Relaxed structures: C2/m Ni3Sn4(001) on P42/nmc ZrO2(100)

3 cells of Ni3Sn4(001) on 4 of ZrO2(100), with [1-10] along [011]; the film is strained by +4.5% and −2.6% in the plane and −0.8% along its normal. The learned potential PET-MAD placed the film on the substrate, for up to three pairs of terminations. DFT then relaxed up to 6 Å on each side of the interface, with the rest of the substrate held and the rest of the film rigid, and the same atoms of each slab alone.

The interface (27 Ni, 88 O, 36 Sn and 44 Zr atoms), relaxed in r2SCAN+rVV10:
195
Lattice="3.5958 5.2012 0 -10.7875 5.2012 0 0 0 48" pbc="T T F"
O -1.799 0.977 7.349
O -8.991 6.178 7.349
O -5.395 6.178 7.349
O -1.799 6.178 7.349
O -5.395 3.428 7.404
O -1.799 3.429 7.404
O 1.797 3.428 7.404
O -5.395 8.63 7.404
Zr -3.596 2.107 7.689
Zr 0 2.107 7.689
Zr -7.192 7.308 7.689
Zr -3.596 7.309 7.689
Zr -8.989 4.759 8.954
Zr -5.393 4.759 8.954
Zr -1.797 4.759 8.954
Zr 1.799 4.759 8.954
O 0.001 0.749 9.208
O -3.597 3.389 9.241
O -0.001 3.389 9.241
O -7.19 5.95 9.208
O -3.594 5.95 9.208
O 0.001 5.95 9.208
O -7.193 8.59 9.241
O -3.597 8.59 9.241
O -5.396 4.185 11.018
O -1.8 4.185 11.018
O 1.796 4.185 11.018
O -5.396 9.386 11.018
O -1.797 1.598 11.173
Zr -3.593 2.546 11.176
Zr 0.003 2.546 11.176
O -8.989 6.799 11.173
O -5.393 6.799 11.173
O -1.797 6.799 11.173
Zr -7.189 7.747 11.176
Zr -3.593 7.747 11.176
O 0 1.041 12.86
O -7.192 3.642 12.86
O -3.596 3.642 12.86
O 0 3.642 12.86
Zr -8.99 5.201 12.86
Zr -5.394 5.201 12.86
Zr -1.798 5.201 12.86
Zr 1.798 5.201 12.86
O -7.192 6.242 12.86
O -3.596 6.242 12.86
O 0 6.242 12.86
O -7.192 8.843 12.86
O -1.798 1.56 14.658
Zr -3.596 2.601 14.658
Zr 0 2.601 14.658
O -5.394 4.16 14.658
O -1.798 4.16 14.658
O 1.798 4.16 14.658
O -8.99 6.761 14.658
O -5.394 6.761 14.658
O -1.798 6.761 14.658
Zr -7.192 7.802 14.658
Zr -3.596 7.802 14.658
O -5.394 9.361 14.658
O 0 1.041 16.456
O -7.192 3.642 16.456
O -3.596 3.642 16.456
O 0 3.642 16.456
Zr -8.99 5.201 16.456
Zr -5.394 5.201 16.456
Zr -1.798 5.201 16.456
Zr 1.798 5.201 16.456
O -7.192 6.242 16.456
O -3.596 6.242 16.456
O 0 6.242 16.456
O -7.192 8.843 16.456
O -1.798 1.56 18.254
Zr -3.596 2.601 18.254
Zr 0 2.601 18.254
O -5.394 4.16 18.254
O -1.798 4.16 18.254
O 1.798 4.16 18.254
O -8.99 6.761 18.254
O -5.394 6.761 18.254
O -1.798 6.761 18.254
Zr -7.192 7.802 18.254
Zr -3.596 7.802 18.254
O -5.394 9.361 18.254
O 0 1.041 20.052
O -7.192 3.642 20.052
O -3.596 3.642 20.052
O 0 3.642 20.052
Zr -8.99 5.201 20.052
Zr -5.394 5.201 20.052
Zr -1.798 5.201 20.052
Zr 1.798 5.201 20.052
O -7.192 6.242 20.052
O -3.596 6.242 20.052
O 0 6.242 20.052
O -7.192 8.843 20.052
O -1.78 1.582 21.813
Zr -3.597 2.554 21.783
Zr 0.018 2.575 21.792
O 1.78 4.18 21.835
O -8.975 6.769 21.814
O -5.404 6.801 21.753
O -1.819 6.768 21.836
Zr -7.192 7.772 21.776
Zr -3.611 7.769 21.787
O -5.387 4.188 21.88
O -1.787 4.164 21.855
O -5.393 9.381 21.882
O -7.16 3.574 23.637
O -3.603 3.59 23.637
O 0.014 6.125 23.565
O -7.273 8.773 23.619
O 0.044 0.941 23.662
O 0.064 3.566 23.662
O -3.696 6.149 23.704
O -7.152 6.16 23.726
Zr -8.974 5.013 23.804
Zr -1.814 5.031 23.779
Zr 1.819 5.021 23.788
Zr -5.41 4.941 23.877
Zr -3.604 2.313 25.195
Zr -0.021 2.354 25.283
O -1.781 6.467 25.295
Zr -7.168 7.593 25.277
Zr -3.587 7.582 25.297
O -1.804 1.275 25.356
O -5.424 8.904 25.358
O -5.46 3.728 25.542
O -1.749 3.802 25.46
O -8.983 6.469 25.53
O 1.873 3.839 25.566
O -5.423 6.397 25.7
Ni -1.48 3.97 27.352
Ni -8.629 6.598 27.559
Ni -6.203 3.229 27.746
Sn 1.981 4.118 27.794
Sn -6.105 5.806 27.783
Sn -3.603 2.519 28.116
Sn -5.09 9.213 28.162
Sn -2.852 5.908 28.275
Sn -0.302 1.965 28.359
Ni -6.989 7.868 29.08
Ni -4.632 4.496 29.389
Ni 1.373 6.006 29.421
Sn -0.643 4.626 29.923
Sn -8.817 6.452 30.194
Sn -2.893 8.263 30.28
Sn 2.945 4.574 30.843
Sn -5.471 6.452 30.824
Sn -3.086 2.898 30.926
Ni -2.908 5.625 30.944
Ni -5.342 9.071 30.882
Ni -0.501 2.098 30.951
Ni -1.434 4.069 32.569
Ni -9.824 5.803 32.569
Ni -3.831 7.537 32.569
Sn 1.113 3.298 32.701
Sn -7.277 5.032 32.701
Sn -1.284 6.765 32.701
Sn -1.465 1.456 33.296
Sn -3.862 4.923 33.296
Sn -6.26 8.391 33.296
Ni -5.717 3.554 34.245
Ni 0.276 5.287 34.245
Ni -8.114 7.021 34.245
Sn -1.576 3.917 35.194
Sn -9.966 5.651 35.194
Sn -3.973 7.384 35.194
Sn -4.154 2.074 35.788
Sn 1.839 3.807 35.788
Sn -6.552 5.541 35.788
Ni -1.608 1.301 35.92
Ni -4.006 4.769 35.92
Ni -6.403 8.236 35.92
Ni -2.507 3.253 37.538
Ni -4.904 6.72 37.538
Ni -7.301 10.187 37.538
Sn 0.022 2.468 37.716
Sn -8.369 4.202 37.716
Sn -2.376 5.935 37.716
Sn -4.951 4.099 38.207
Sn 1.042 5.832 38.207
Sn -7.348 7.566 38.207
Ni -0.861 4.442 39.227
Ni -9.251 6.176 39.227
Ni -3.258 7.91 39.227
Sn -2.699 3.072 40.291
Sn 3.294 4.805 40.291
Sn -5.096 6.539 40.291
Ni -5.15 3.924 40.645
Ni 0.843 5.658 40.645
Ni -7.548 7.392 40.645
Sn 0.754 3.018 40.731
Sn -7.636 4.751 40.731
Sn -1.643 6.485 40.731

The strained slab of C2/m Ni3Sn4(001) alone (27 Ni and 36 Sn atoms), relaxed in r2SCAN+rVV10:
63
Lattice="3.5958 5.2012 0 -10.7875 5.2012 0 0 0 26.88" pbc="T T F"
Sn -3.945 2.293 6.885
Sn 2.308 4.202 7.026
Sn -6.14 5.856 6.962
Ni -6.315 3.233 7.068
Ni -8.566 6.786 7.074
Sn -0.197 2.127 7.291
Sn -2.968 5.919 7.293
Sn -5.12 9.359 7.464
Ni -2.128 3.61 7.915
Ni 1.404 6.232 8.433
Ni -4.574 4.396 8.524
Ni -6.92 7.921 8.526
Sn -0.451 4.824 9.317
Sn -8.851 6.557 9.515
Sn -2.876 8.252 9.507
Sn 2.933 4.725 9.998
Sn -5.424 6.41 9.998
Ni -0.517 2.222 10.099
Sn -3.082 2.921 10.114
Ni -2.895 5.607 10.107
Ni -5.308 9.121 10.158
Ni -1.412 4.125 11.781
Ni -9.802 5.859 11.781
Ni -3.809 7.593 11.781
Sn 1.135 3.354 11.913
Sn -7.255 5.088 11.913
Sn -1.262 6.821 11.913
Sn -1.443 1.512 12.508
Sn -3.84 4.98 12.508
Sn -6.238 8.447 12.508
Ni -5.694 3.61 13.457
Ni 0.298 5.344 13.457
Ni -8.092 7.077 13.457
Sn -1.554 3.973 14.407
Sn -9.944 5.707 14.407
Sn -3.951 7.441 14.407
Sn -4.132 2.13 15
Sn 1.861 3.863 15
Sn -6.53 5.597 15
Ni -1.586 1.357 15.132
Ni -3.984 4.825 15.132
Ni -6.381 8.292 15.132
Ni -2.485 3.309 16.75
Ni -4.882 6.776 16.75
Ni -7.279 10.244 16.75
Sn 0.044 2.524 16.928
Sn -8.347 4.258 16.928
Sn -2.353 5.992 16.928
Sn -4.929 4.155 17.419
Sn 1.065 5.889 17.419
Sn -7.326 7.622 17.419
Ni -0.839 4.498 18.439
Ni -9.229 6.232 18.439
Ni -3.236 7.966 18.439
Sn -2.677 3.128 19.503
Sn 3.316 4.862 19.503
Sn -5.074 6.595 19.503
Sn 0.776 3.074 19.943
Ni -5.128 3.981 19.857
Sn -7.614 4.808 19.943
Ni 0.865 5.714 19.857
Sn -1.621 6.541 19.943
Ni -7.526 7.448 19.857
